Relaxed structures from a DFT study of these cases:
- bis(ethylcyclopentadienyl)ruthenium adsorbed on a full inhibitor layer of butylphosphonic acid (bound by BuPO3H2 + OH* → PC4H10O3* + H2O; 5.4 per nm²) on amorphous Al2O3 with 7.2 OH per nm²
- the reaction [C4H9O3P]H* + Ru(EtCp)2 → [C4H9O3P]Ru(EtCp)* + EtCpH (Ru(EtCp)2 = bis(ethylcyclopentadienyl)ruthenium) at a full inhibitor layer of butylphosphonic acid (bound by BuPO3H2 + OH* → PC4H10O3* + H2O; 5.4 per nm²) on amorphous Al2O3 with 7.2 OH per nm²
- the reaction O-H* + Ru(EtCp)2 → O-Ru(EtCp)* + EtCpH (Ru(EtCp)2 = bis(ethylcyclopentadienyl)ruthenium) at a full inhibitor layer of butylphosphonic acid (bound by BuPO3H2 + OH* → PC4H10O3* + H2O; 5.4 per nm²) on amorphous Al2O3 with 7.2 OH per nm²
- bis(ethylcyclopentadienyl)ruthenium adsorbed on a full inhibitor layer of butylphosphonic acid (bound by BuPO3H2 + OH* → PC4H10O3* + H2O; 5.4 per nm²), less one molecule per cell, on amorphous Al2O3 with 7.2 OH per nm²
- the reaction [C4H9O3P]H* + Ru(EtCp)2 → [C4H9O3P]Ru(EtCp)* + EtCpH (Ru(EtCp)2 = bis(ethylcyclopentadienyl)ruthenium) at a full inhibitor layer of butylphosphonic acid (bound by BuPO3H2 + OH* → PC4H10O3* + H2O; 5.4 per nm²), less one molecule per cell, on amorphous Al2O3 with 7.2 OH per nm²
- the reaction O-H* + Ru(EtCp)2 → O-Ru(EtCp)* + EtCpH (Ru(EtCp)2 = bis(ethylcyclopentadienyl)ruthenium) at a full inhibitor layer of butylphosphonic acid (bound by BuPO3H2 + OH* → PC4H10O3* + H2O; 5.4 per nm²), less one molecule per cell, on amorphous Al2O3 with 7.2 OH per nm²

They can include metastable forms and reference structures, such as a clean host or a free molecule. Learned potentials proposed many of the starting structures, and made any amorphous part.

A slab (Al36C38H86O73P6Ru), relaxed in r2SCAN+rVV10 with the first 52 atoms held:
240
Lattice="10.3634 0 0 -0.0736 10.699 0 0 0 35" pbc="T T F"
H 0.559 4.656 6
H 9.607 0.713 6.199
H 5.632 10.403 6.731
O 0.467 5.129 6.829
O 9.748 10.666 6.761
H 9.216 6.821 7.071
O 5.081 10.394 7.52
H 5.85 3.325 7.611
H 1.074 0.032 7.696
O 8.667 6.339 7.703
O 9.895 2.857 7.856
O 7.309 9.059 7.923
O 7.394 1.112 8.008
O 5.21 2.731 8.013
O 2.407 3.369 8.13
Al 9.449 4.684 8.081
Al 1.776 5.05 8.104
O 2.843 6.349 8.106
Al 8.641 10.293 8.097
O 1.708 0.529 8.281
Al 1.059 2.227 8.485
Al 5.694 1.061 8.626
O 7.882 4.029 8.639
O 9.609 8.793 8.656
Al 8.473 2.212 8.85
Al 5.698 9.097 8.78
Al 8.071 7.672 8.858
O 3.776 9.044 9.201
Al 3.864 3.176 9.336
O 0.419 4.942 9.326
O 9.387 0.712 9.424
Al 3.141 7.388 9.432
O 4.031 1.361 9.509
O 6.329 7.542 9.528
Al 2.936 10.63 9.5
O 5.972 10.427 9.972
Al 6.879 4.149 10.114
O 0.801 2.328 10.245
O 5.134 4.168 10.174
Al 10.305 8.272 10.16
O 1.593 7.613 10.329
O 9.011 7.104 10.36
O 7.605 2.534 10.503
O 2.728 4.054 10.619
Al 0.226 0.58 10.739
O 4.096 6.629 10.674
Al 0.954 4.024 10.781
O 1.936 10.629 10.955
O 7.274 5.504 11.122
Al 5.875 6.843 11.183
O 9.971 9.604 11.252
Al 4.009 4.947 11.604
Al 8.9 5.943 11.703
Al 5.899 10.201 11.694
O 10.027 4.516 11.917
Al 8.251 1.926 12.02
Al 1.981 7.246 12.103
O 6.28 8.478 12.197
O 4.415 0.13 12.319
O 9.908 1.364 12.257
O 7.24 0.499 12.498
O 4.571 3.439 12.591
O 2.469 5.597 12.613
O 5.23 5.933 12.646
Al 2.539 10.333 12.638
O 0.295 7.454 12.682
Al 10.072 9.135 12.922
Al 4.158 1.792 13.033
O 7.734 3.19 13.146
O 2.773 8.537 13.079
O 2.476 1.459 13.245
O 8.603 5.981 13.447
O 0.884 10.271 13.484
Al 6.045 3.523 13.656
Al 0.754 1.35 13.764
Al 9.458 4.356 13.792
Al 6.996 8.51 13.854
O 8.734 8.632 13.939
Al 6.947 0.809 14.243
O 5.538 1.844 14.175
Al 2.163 5.309 14.349
O 10.31 2.814 14.372
Al 5.068 6.054 14.376
O 0.451 5.447 14.541
Al 9.777 6.956 14.482
O 6.226 9.914 14.673
O 5.832 4.623 14.937
O 3.395 6.594 14.861
O 6.206 7.321 14.915
Al 2.658 8.26 14.981
O 8.296 1.105 15.235
O 0.857 8.065 15.185
O 3.411 10.026 15.19
O 2.803 3.973 15.323
O 8.518 4.138 15.469
H 7.591 4.454 15.505
H 2.67 10.647 15.453
O 1.287 0.827 15.644
Al 9.141 2.54 15.696
H 6.706 6.926 15.663
Al 5.049 10.232 15.934
H 0.503 8.501 15.975
O 8.926 6.908 16.093
H 8.976 10.562 16.084
O 5.65 0.997 16.685
O 9.684 10.227 16.715
P 0.436 0.715 16.902
P 2.982 3.981 16.864
H 1.815 6.004 16.934
O 2.815 8.201 16.927
O 10.01 2.014 17.142
O 6.967 5.79 17.163
O 5.136 9.066 17.225
O 4.372 4.417 17.283
H 0.765 4.662 17.321
O 2.749 2.552 17.399
P 8.418 6.353 17.447
C 1.753 5.085 17.523
H 7.745 8.612 17.749
O 6.609 2.954 17.93
P 3.994 8.272 17.879
H 3.531 2.205 18.037
Al 5.96 4.602 17.995
P 5.88 1.598 18.105
H 2.386 0.468 18.184
O 9.258 5.382 18.186
O 4.551 6.856 18.158
H 7.878 0.348 18.34
C 1.335 0.248 18.356
C 8.134 7.844 18.42
H 1.153 9.866 18.441
H 10.291 8.022 18.528
O 4.555 1.682 18.822
C 6.999 0.508 18.974
C 1.864 5.462 18.999
H 4.941 6.568 19.024
H 6.405 10.246 19.035
H 1.221 6.336 19.142
C 9.412 8.301 19.125
H 2.884 5.765 19.233
H 7.353 7.63 19.159
H 9.423 9.389 19.183
H 0.616 2.005 19.382
H 3.768 10.065 19.39
C 3.571 8.991 19.457
C 0.841 0.966 19.618
H 2.494 8.862 19.569
O 5.777 5.198 19.673
H 0.439 4.06 19.764
H 2.129 3.543 19.924
H 10.263 0.519 19.95
C 1.452 4.399 20.001
H 8.163 4.277 20.171
H 8.152 1.774 20.268
C 7.387 0.999 20.369
H 2.758 1.485 20.409
H 9.625 6.611 20.387
C 9.53 7.691 20.513
H 5.36 8.435 20.552
C 1.886 0.904 20.72
H 4.044 7.301 20.725
C 4.271 8.369 20.666
H 8.735 10.14 20.767
H 2.154 10.577 20.827
H 6.531 1.479 20.852
H 1.277 7.921 20.91
H 8.587 7.864 21.045
C 7.877 4.564 21.188
P 6.057 4.662 21.163
H 7.099 9.734 21.162
C 7.832 10.546 21.219
H 8.268 5.574 21.304
C 0.321 8.235 21.334
H 4.389 0.382 21.393
O 5.454 3.324 21.402
C 1.517 4.973 21.407
H 0.308 9.327 21.373
H 2.481 5.466 21.564
H 0.732 5.713 21.562
H 9.429 3.191 21.712
H 0.812 2.31 21.949
C 3.839 9.019 21.982
H 2.747 9.073 22.004
C 1.382 1.39 22.064
O 5.564 5.794 22.09
C 8.528 3.596 22.182
H 1.411 4.213 22.181
C 4.428 10.401 22.239
H 7.86 2.749 22.333
H 0.298 7.868 22.365
H 0.726 0.655 22.539
H 6.428 8.401 22.48
H 5.492 10.346 22.458
C 8.208 0.181 22.67
H 8.989 0.935 22.735
H 2.209 1.597 22.747
H 3.893 4.152 22.724
H 4.11 8.335 22.788
H 4.017 0.177 23.095
H 7.328 0.574 23.189
H 8.326 6.645 23.161
H 8.481 9.996 23.213
H 9.545 5.056 23.39
C 8.914 4.172 23.539
C 6.624 8.059 23.48
H 6.196 2.751 23.63
H 2.733 6.426 23.657
C 3.682 4.335 23.774
C 7.631 7.103 23.841
H 0.27 2.922 23.992
H 8.007 4.51 24.049
H 2.832 3.691 24.065
C 3.448 5.777 24.146
Ru 5.614 6.27 24.212
H 4.893 1.972 24.447
C 9.67 3.192 24.429
H 9.108 2.269 24.577
C 5.636 2.773 24.57
C 5.909 8.413 24.642
C 4.878 4.053 24.652
H 5.099 9.124 24.694
C 7.514 6.852 25.223
H 9.867 3.624 25.414
C 3.918 5.986 25.464
H 7.065 1.541 25.632
C 6.443 7.657 25.74
C 6.516 2.474 25.774
C 4.839 4.921 25.755
H 8.12 6.169 25.8
H 7.253 3.265 25.935
H 3.651 6.791 26.133
H 5.921 2.378 26.686
H 5.417 4.82 26.662
H 4.173 8.849 26.942
H 5.564 9.909 27.143
C 6.068 7.8 27.186
C 5.124 8.963 27.465
H 5.633 6.87 27.565
H 6.992 7.942 27.756
H 4.908 9.036 28.531

A slab (Al36C31H76O73P6Ru), relaxed in r2SCAN+rVV10 with the first 52 atoms held:
223
Lattice="10.3634 0 0 -0.0736 10.699 0 0 0 35" pbc="T T F"
H 0.559 4.656 6
H 9.607 0.713 6.199
H 5.632 10.403 6.731
O 0.467 5.129 6.829
O 9.748 10.666 6.761
H 9.216 6.821 7.071
O 5.081 10.394 7.52
H 5.85 3.325 7.611
H 1.074 0.032 7.696
O 8.667 6.339 7.703
O 9.895 2.857 7.856
O 7.309 9.059 7.923
O 7.394 1.112 8.008
O 5.21 2.731 8.013
O 2.407 3.369 8.13
Al 9.449 4.684 8.081
Al 1.776 5.05 8.104
O 2.843 6.349 8.106
Al 8.641 10.293 8.097
O 1.708 0.529 8.281
Al 1.059 2.227 8.485
Al 5.694 1.061 8.626
O 7.882 4.029 8.639
O 9.609 8.793 8.656
Al 8.473 2.212 8.85
Al 5.698 9.097 8.78
Al 8.071 7.672 8.858
O 3.776 9.044 9.201
Al 3.864 3.176 9.336
O 0.419 4.942 9.326
O 9.387 0.712 9.424
Al 3.141 7.388 9.432
O 4.031 1.361 9.509
O 6.329 7.542 9.528
Al 2.936 10.63 9.5
O 5.972 10.427 9.972
Al 6.879 4.149 10.114
O 0.801 2.328 10.245
O 5.134 4.168 10.174
Al 10.305 8.272 10.16
O 1.593 7.613 10.329
O 9.011 7.104 10.36
O 7.605 2.534 10.503
O 2.728 4.054 10.619
Al 0.226 0.58 10.739
O 4.096 6.629 10.674
Al 0.954 4.024 10.781
O 1.936 10.629 10.955
O 7.274 5.504 11.122
Al 5.875 6.843 11.183
O 9.971 9.604 11.252
Al 4.009 4.947 11.604
Al 8.898 5.944 11.704
Al 5.897 10.203 11.697
O 10.027 4.517 11.917
Al 8.244 1.927 12.027
Al 1.978 7.249 12.096
O 6.269 8.478 12.204
O 4.415 0.138 12.322
O 9.903 1.364 12.258
O 7.231 0.501 12.511
O 4.571 3.442 12.601
O 2.468 5.602 12.601
O 5.236 5.924 12.649
Al 2.541 10.338 12.637
O 0.291 7.457 12.674
Al 10.066 9.143 12.92
Al 4.157 1.795 13.046
O 2.776 8.538 13.064
O 7.727 3.196 13.151
O 2.474 1.459 13.253
O 8.601 5.98 13.45
O 0.887 10.271 13.473
Al 6.042 3.525 13.67
Al 0.752 1.342 13.772
Al 9.472 4.355 13.79
Al 6.985 8.507 13.866
O 8.721 8.637 13.922
O 5.535 1.846 14.192
Al 6.945 0.806 14.262
Al 2.158 5.313 14.333
O 10.319 2.809 14.375
Al 5.059 6.059 14.374
O 0.452 5.452 14.527
Al 9.789 6.967 14.455
O 6.217 9.911 14.696
O 3.387 6.592 14.854
O 6.189 7.323 14.927
O 5.813 4.621 14.963
Al 2.653 8.266 14.955
O 0.859 8.08 15.142
O 8.298 1.112 15.245
O 3.404 10.036 15.165
O 2.766 3.951 15.281
O 8.555 4.144 15.464
H 7.645 4.492 15.499
H 2.653 10.634 15.454
O 1.258 0.783 15.659
Al 9.157 2.536 15.707
H 6.651 6.898 15.7
Al 5.025 10.241 15.942
H 0.529 8.407 15.991
O 9.022 6.99 16.1
H 8.955 10.551 16.16
O 5.67 0.983 16.697
P 2.954 3.936 16.819
O 9.656 10.229 16.797
P 0.431 0.7 16.938
H 1.708 5.921 16.922
O 2.758 8.222 16.89
O 7.015 5.859 16.997
O 10.026 2.019 17.159
O 4.343 4.394 17.219
O 2.764 2.498 17.335
O 5.031 9.177 17.316
H 0.745 4.553 17.41
P 8.451 6.413 17.41
C 1.728 5.014 17.535
Al 6.002 4.591 17.695
H 7.754 8.652 17.75
O 6.666 2.959 17.781
O 4.564 6.851 17.942
P 3.925 8.261 17.856
H 3.563 2.207 18.01
P 5.9 1.641 18.085
H 2.393 0.447 18.231
O 9.241 5.41 18.156
C 1.338 0.235 18.396
C 8.081 7.857 18.424
H 1.144 9.854 18.49
H 10.203 8.165 18.72
H 8.007 0.833 18.812
O 4.582 1.819 18.8
H 4.995 6.547 18.775
H 6.703 10.273 18.808
C 1.939 5.436 18.99
C 6.972 0.612 19.094
H 2.968 5.765 19.126
H 7.236 7.608 19.075
H 1.294 6.306 19.157
C 9.268 8.304 19.28
H 0.764 2.024 19.446
O 5.882 5.165 19.389
C 3.47 8.751 19.515
H 9.183 9.378 19.462
H 2.414 8.496 19.635
H 3.562 9.838 19.578
C 0.837 0.957 19.651
H 10.185 0.619 19.882
H 2.238 3.513 19.918
H 7.937 3.314 20.038
H 0.58 4.127 20.009
C 1.636 4.414 20.073
H 8.615 4.881 20.275
H 9.678 6.537 20.409
H 4.253 6.969 20.433
H 5.352 8.327 20.523
C 6.75 0.779 20.605
H 2.741 1.127 20.614
C 9.358 7.562 20.609
C 4.296 8.047 20.596
H 5.703 0.572 20.837
C 1.751 0.716 20.845
C 7.97 4.141 20.752
P 6.32 4.828 20.848
H 6.905 1.815 20.906
H 1.806 10.34 20.992
H 8.602 10.63 21.001
H 8.363 7.486 21.06
H 0.956 8.275 21.155
H 7.284 9.517 21.247
C 1.964 5.004 21.438
C 7.59 10.557 21.406
O 5.362 3.853 21.55
H 3.041 5.167 21.537
H 1.463 5.965 21.578
C -0.046 8.22 21.584
O 6.293 6.088 21.726
H 10.012 9.239 21.828
H 9.307 2.959 21.94
H 1.084 2.403 22.021
H 2.718 8.116 22.049
C 3.798 8.278 22.018
H 3.829 10.465 22.017
C 1.225 1.328 22.132
C 8.509 3.688 22.112
H 1.669 4.353 22.262
H 0.262 0.892 22.415
H 9.82 5.354 22.429
H 0.029 7.661 22.52
H 4.243 7.487 22.627
C 4.155 9.62 22.625
H 7.722 3.158 22.66
H 5.235 9.697 22.749
C 7.725 0.163 22.898
H 1.921 1.166 22.958
C 9.052 4.813 22.987
H 8.273 1.087 23.086
H 8.255 5.533 23.197
H 6.731 0.288 23.325
Ru 5.208 5.085 23.267
H 8.152 10.058 23.442
H 3.698 9.733 23.611
H 4.755 1.689 23.666
H 0.079 3.564 24.094
H 2.839 6.352 24.175
C 9.639 4.282 24.287
H 2.989 3.677 24.411
C 3.698 5.801 24.533
C 3.776 4.373 24.656
C 4.802 1.564 24.75
H 8.879 3.763 24.878
H 10.051 5.084 24.904
C 4.947 6.369 24.943
H 5.236 0.588 24.968
H 6.663 2.617 25.041
H 5.201 7.418 24.952
H 3.78 1.561 25.137
C 5.094 4.04 25.096
C 5.817 5.283 25.26
C 5.624 2.675 25.384
H 6.851 5.366 25.567
H 5.657 2.537 26.473

A slab (Al36C34H77O71P5Ru), relaxed in r2SCAN+rVV10 with the first 52 atoms held:
224
Lattice="10.3634 0 0 -0.0736 10.699 0 0 0 35" pbc="T T F"
H 0.559 4.656 6
H 9.607 0.713 6.199
H 5.632 10.403 6.731
O 0.467 5.129 6.829
O 9.748 10.666 6.761
H 9.216 6.821 7.071
O 5.081 10.394 7.52
H 5.85 3.325 7.611
H 1.074 0.032 7.696
O 8.667 6.339 7.703
O 9.895 2.857 7.856
O 7.309 9.059 7.923
O 7.394 1.112 8.008
O 5.21 2.731 8.013
O 2.407 3.369 8.13
Al 9.449 4.684 8.081
Al 1.776 5.05 8.104
O 2.843 6.349 8.106
Al 8.641 10.293 8.097
O 1.708 0.529 8.281
Al 1.059 2.227 8.485
Al 5.694 1.061 8.626
O 7.882 4.029 8.639
O 9.609 8.793 8.656
Al 8.473 2.212 8.85
Al 5.698 9.097 8.78
Al 8.071 7.672 8.858
O 3.776 9.044 9.201
Al 3.864 3.176 9.336
O 0.419 4.942 9.326
O 9.387 0.712 9.424
Al 3.141 7.388 9.432
O 4.031 1.361 9.509
O 6.329 7.542 9.528
Al 2.936 10.63 9.5
O 5.972 10.427 9.972
Al 6.879 4.149 10.114
O 0.801 2.328 10.245
O 5.134 4.168 10.174
Al 10.305 8.272 10.16
O 1.593 7.613 10.329
O 9.011 7.104 10.36
O 7.605 2.534 10.503
O 2.728 4.054 10.619
Al 0.226 0.58 10.739
O 4.096 6.629 10.674
Al 0.954 4.024 10.781
O 1.936 10.629 10.955
O 7.274 5.504 11.122
Al 5.875 6.843 11.183
O 9.971 9.604 11.252
Al 4.009 4.947 11.604
Al 8.912 5.92 11.701
Al 5.871 10.233 11.698
O 10.04 4.515 11.926
Al 8.257 1.917 12.027
Al 2.006 7.265 12.109
O 6.249 8.497 12.176
O 9.903 1.351 12.27
O 4.415 0.177 12.373
O 7.19 0.536 12.539
O 4.592 3.426 12.57
O 2.47 5.608 12.617
O 5.245 5.898 12.623
O 0.311 7.457 12.694
Al 2.542 10.341 12.658
Al 10.088 9.157 12.911
Al 4.142 1.818 13.138
O 7.787 3.241 13.12
O 2.79 8.546 13.083
O 2.463 1.465 13.324
Al 6.095 3.554 13.539
O 8.614 5.972 13.457
O 0.895 10.274 13.476
Al 0.729 1.329 13.835
Al 7.001 8.548 13.809
Al 9.37 4.326 13.872
O 8.727 8.652 13.862
Al 6.881 0.79 14.306
O 5.564 1.944 14.256
Al 5.024 6.113 14.317
O 10.249 2.792 14.429
Al 2.149 5.305 14.352
Al 9.823 6.984 14.393
O 0.43 5.424 14.612
O 6.222 9.886 14.718
O 5.918 4.696 14.823
O 6.201 7.328 14.802
O 3.391 6.584 14.853
O 3.002 3.974 15.126
Al 2.666 8.235 15.081
O 0.866 8.076 15.159
O 8.242 1.067 15.273
O 3.464 9.934 15.25
O 8.362 4.061 15.607
H 2.796 10.582 15.572
O 1.102 0.732 15.69
H 6.484 7.19 15.73
Al 9.077 2.488 15.756
O 8.97 7.17 16.016
H 0.533 8.349 16.024
Al 5.096 9.925 16.083
H 8.83 10.513 16.247
Al 6.662 4.352 16.422
P 3.459 3.598 16.573
O 3.37 2.058 16.652
H 4.286 1.53 16.771
O 5.362 0.695 16.933
O 4.853 4.072 16.933
O 9.523 10.204 16.897
P 0.312 0.662 16.985
O 2.784 8.085 16.966
O 5.228 8.49 17.042
H 9.349 4.664 17.066
O 7.033 6.001 17.073
O 9.956 2.008 17.225
H 1.281 3.872 17.35
P 8.464 6.527 17.288
H 2.243 5.347 17.572
O 7.182 3.232 17.716
C 2.245 4.26 17.695
O 9.417 5.364 17.755
H 5.595 1.003 17.859
P 4.028 7.886 17.888
H 1.473 9.867 18.265
C 1.256 0.213 18.412
H 2.168 0.815 18.408
O 4.297 6.506 18.356
H 7.847 8.509 18.386
C 8.51 7.675 18.634
H 9.53 8.078 18.644
H 5.325 4.985 18.925
H 3.547 9.99 18.915
P 6.526 3.078 19.118
O 5.613 1.896 19.199
H 2.644 2.796 19.232
C 2.479 3.875 19.159
H 1.017 6.28 19.248
C 3.862 9.013 19.288
H 3.394 4.35 19.515
O 5.881 4.462 19.543
H 5.915 9.636 19.51
H 0.388 3.857 19.649
H 9.779 10.611 19.634
C 0.469 0.398 19.716
H 0.276 1.465 19.866
H 3.048 8.625 19.909
H 8.658 3.644 19.977
H 7.089 6.855 20.041
C 8.163 7.052 19.985
C 1.312 4.281 20.056
H 8.653 6.079 20.083
C 5.121 9.21 20.135
C 1.163 5.788 20.213
H 8.257 1.952 20.252
C 7.861 2.972 20.31
H 5.485 8.246 20.504
H 2.045 6.215 20.692
H 0.304 6.029 20.843
H 1.272 9.454 20.786
H 2.232 0.256 20.931
H 4.518 0.391 20.903
C 1.149 10.535 20.915
H 1.46 3.832 21.046
H 9.682 8.17 20.996
H 8.101 8.923 21.035
H 4.115 6.356 21.061
C 8.613 7.958 21.121
C 4.854 10.158 21.304
H 6.915 0.285 21.479
C 7.43 3.318 21.735
H 7.15 4.374 21.779
H 6.527 2.757 22.002
H 4.086 9.717 21.953
H 3.91 3.878 22.084
C 4.397 6.06 22.062
C 6.1 10.489 22.113
C 0.531 0.123 22.237
H 9.805 10.419 22.254
H 0.466 1.199 22.411
H 9.462 3.482 22.397
C 8.363 7.343 22.487
H 6.565 9.594 22.535
C 4.298 4.744 22.601
H 8.917 6.408 22.597
H 7.306 7.112 22.618
C 8.527 3.026 22.749
H 0.94 7.649 22.676
H 8.711 1.947 22.778
H 5.943 0.466 22.94
H 5.166 7.956 22.962
H 0.525 5.018 23.097
C 4.978 6.899 23.061
H 1.005 10.382 23.074
H 8.677 8.004 23.298
C 1.208 7.098 23.565
C 0.985 5.704 23.792
Ru 3.124 6.101 23.85
C 4.835 4.77 23.926
H 0.765 2.85 24.069
C 8.193 3.532 24.144
H 8.035 4.613 24.137
C 5.267 6.105 24.219
H 2.51 2.884 24.3
H 7.276 3.069 24.514
H 4.909 3.928 24.6
C 1.848 7.635 24.723
C 1.552 2.848 24.824
H 8.99 3.312 24.856
H 2.151 8.661 24.863
H 6.126 8.678 25.002
C 1.488 5.367 25.091
H 7.054 6.386 25.324
H 1.484 1.904 25.367
C 5.977 6.559 25.456
C 2.02 6.57 25.66
C 1.416 4.035 25.77
C 5.749 8.027 25.794
H 4.683 8.231 25.915
H 0.461 3.964 26.306
H 5.668 5.926 26.293
H 2.197 3.992 26.535
H 2.478 6.648 26.636
H 6.264 8.299 26.716

A slab (Al36C34H77O71P5Ru), relaxed in r2SCAN+rVV10 with the first 52 atoms held:
224
Lattice="10.3634 0 0 -0.0736 10.699 0 0 0 35" pbc="T T F"
H 0.559 4.656 6
H 9.607 0.713 6.199
H 5.632 10.403 6.731
O 0.467 5.129 6.829
O 9.748 10.666 6.761
H 9.216 6.821 7.071
O 5.081 10.394 7.52
H 5.85 3.325 7.611
H 1.074 0.032 7.696
O 8.667 6.339 7.703
O 9.895 2.857 7.856
O 7.309 9.059 7.923
O 7.394 1.112 8.008
O 5.21 2.731 8.013
O 2.407 3.369 8.13
Al 9.449 4.684 8.081
Al 1.776 5.05 8.104
O 2.843 6.349 8.106
Al 8.641 10.293 8.097
O 1.708 0.529 8.281
Al 1.059 2.227 8.485
Al 5.694 1.061 8.626
O 7.882 4.029 8.639
O 9.609 8.793 8.656
Al 8.473 2.212 8.85
Al 5.698 9.097 8.78
Al 8.071 7.672 8.858
O 3.776 9.044 9.201
Al 3.864 3.176 9.336
O 0.419 4.942 9.326
O 9.387 0.712 9.424
Al 3.141 7.388 9.432
O 4.031 1.361 9.509
O 6.329 7.542 9.528
Al 2.936 10.63 9.5
O 5.972 10.427 9.972
Al 6.879 4.149 10.114
O 0.801 2.328 10.245
O 5.134 4.168 10.174
Al 10.305 8.272 10.16
O 1.593 7.613 10.329
O 9.011 7.104 10.36
O 7.605 2.534 10.503
O 2.728 4.054 10.619
Al 0.226 0.58 10.739
O 4.096 6.629 10.674
Al 0.954 4.024 10.781
O 1.936 10.629 10.955
O 7.274 5.504 11.122
Al 5.875 6.843 11.183
O 9.971 9.604 11.252
Al 4.009 4.947 11.604
Al 8.912 5.925 11.707
Al 5.867 10.233 11.698
O 10.037 4.514 11.928
Al 8.254 1.916 12.028
Al 1.998 7.264 12.104
O 6.246 8.497 12.177
O 9.902 1.353 12.269
O 4.412 0.179 12.373
O 7.187 0.536 12.535
O 4.601 3.426 12.567
O 2.461 5.608 12.603
O 5.242 5.899 12.626
O 0.299 7.447 12.685
Al 2.541 10.34 12.659
Al 10.081 9.15 12.911
Al 4.14 1.823 13.137
O 7.792 3.239 13.129
O 2.784 8.542 13.076
O 2.459 1.462 13.324
O 8.608 5.959 13.466
O 0.891 10.268 13.471
Al 6.096 3.557 13.552
Al 0.726 1.321 13.833
Al 6.991 8.547 13.814
Al 9.375 4.314 13.855
O 8.719 8.642 13.861
Al 6.876 0.788 14.302
O 5.563 1.945 14.255
Al 2.146 5.301 14.334
Al 5.022 6.111 14.323
O 10.249 2.788 14.43
Al 9.815 6.977 14.399
O 0.425 5.413 14.605
O 6.207 9.888 14.713
O 5.924 4.7 14.836
O 3.383 6.579 14.848
O 6.198 7.327 14.811
O 3.026 3.957 15.056
O 0.86 8.07 15.146
Al 2.659 8.233 15.067
O 3.446 9.937 15.228
O 8.247 1.041 15.26
H 2.771 10.573 15.562
O 1.09 0.707 15.689
Al 9.081 2.459 15.748
O 8.33 4.016 15.652
H 6.511 7.154 15.725
O 8.978 7.176 16.031
H 0.53 8.342 16.013
Al 5.075 9.942 16.073
H 8.838 10.46 16.244
P 3.423 3.607 16.531
Al 6.633 4.35 16.46
O 3.298 2.074 16.659
H 4.212 1.542 16.757
O 5.314 0.725 16.905
O 4.82 4.053 16.915
O 9.527 10.168 16.903
P 0.307 0.637 16.99
H 9.239 4.605 17.023
O 2.775 8.097 16.951
O 5.216 8.519 17.046
H 1.237 4.267 17.091
O 7.03 6.021 17.068
O 9.944 1.979 17.221
P 8.476 6.507 17.293
C 2.21 4.379 17.576
H 2.465 5.444 17.582
O 9.396 5.306 17.708
H 5.522 1.041 17.839
O 7.127 3.317 17.84
P 4.017 7.901 17.877
O 4.296 6.518 18.33
H 1.497 9.869 18.289
C 1.236 0.202 18.432
H 2.124 0.84 18.463
H 7.952 8.471 18.493
C 8.584 7.6 18.687
H 9.621 7.958 18.697
H 3.614 10.019 18.911
H 1.586 2.903 18.99
C 2.158 3.834 19.005
H 5.159 5.027 18.977
O 5.474 1.914 19.163
P 6.372 3.112 19.181
C 3.836 9.015 19.283
H 3.159 3.58 19.367
H 0.667 5.315 19.461
O 5.669 4.467 19.607
H 5.935 9.386 19.592
H 9.793 10.42 19.64
C 0.393 0.356 19.706
H 0.032 1.387 19.768
H 2.962 8.679 19.851
C 1.491 4.811 19.973
H 7.157 6.722 20.046
C 8.233 6.918 20.011
H 8.727 5.943 20.065
C 5.063 9.097 20.191
H 8.376 3.716 20.315
H 2.214 5.582 20.258
H 8.062 1.983 20.381
C 7.597 2.969 20.487
H 5.283 8.11 20.613
H 4.694 0.388 20.854
H 0.177 3.384 20.922
H 1.394 9.662 20.947
C 1.176 0.019 20.969
H 2.108 0.595 20.979
H 8.226 8.755 21.125
C 0.96 4.094 21.203
C 8.667 7.756 21.204
H 9.755 7.893 21.166
C 4.873 10.123 21.306
H 6.944 10.686 21.578
H 1.753 3.534 21.705
H 5.061 5.8 21.767
C 6.97 3.137 21.873
H 0.538 4.791 21.931
H 4.026 9.83 21.937
H 6.105 2.469 21.962
H 6.581 4.155 21.963
H 3.354 7.864 22.075
C 0.376 0.302 22.232
C 6.117 10.281 22.167
H 9.721 10.451 22.233
H 0.142 1.366 22.312
C 4.202 5.823 22.421
C 8.271 7.12 22.528
H 8.719 6.127 22.633
C 3.288 6.908 22.571
H 7.186 7 22.602
H 6.435 9.32 22.58
H 8.81 3.522 22.918
H 6.019 0.266 23.002
H 8.302 1.844 22.964
C 7.932 2.873 23.023
H 0.932 0.014 23.127
C 3.744 4.753 23.247
H 4.219 3.787 23.353
H 8.597 7.726 23.377
C 2.263 6.503 23.48
H 1.422 7.106 23.793
C 2.541 5.163 23.909
H 1.185 3.553 24.142
H 2.865 9.489 24.186
C 7.27 3.112 24.373
H 6.857 4.123 24.428
H 6.439 2.417 24.528
Ru 4.173 6.469 24.521
H 5.85 8.864 24.714
C 1.685 4.296 24.779
H 4.133 10.538 24.82
H 10.267 5.531 24.905
H 7.075 6.48 24.975
C 3.183 10.057 25.064
H 7.971 2.98 25.199
H 2.527 0.147 25.255
C 5.49 8.031 25.298
C 6.139 6.765 25.431
H 2.329 3.726 25.457
C 0.63 5.059 25.57
C 4.282 8.006 26.066
H 0.08 4.39 26.234
H 1.088 5.843 26.176
C 5.34 5.948 26.287
C 3.32 9.135 26.269
H 2.343 8.716 26.528
H 5.561 4.934 26.583
C 4.2 6.713 26.679
H 3.642 9.721 27.139
H 3.405 6.38 27.33
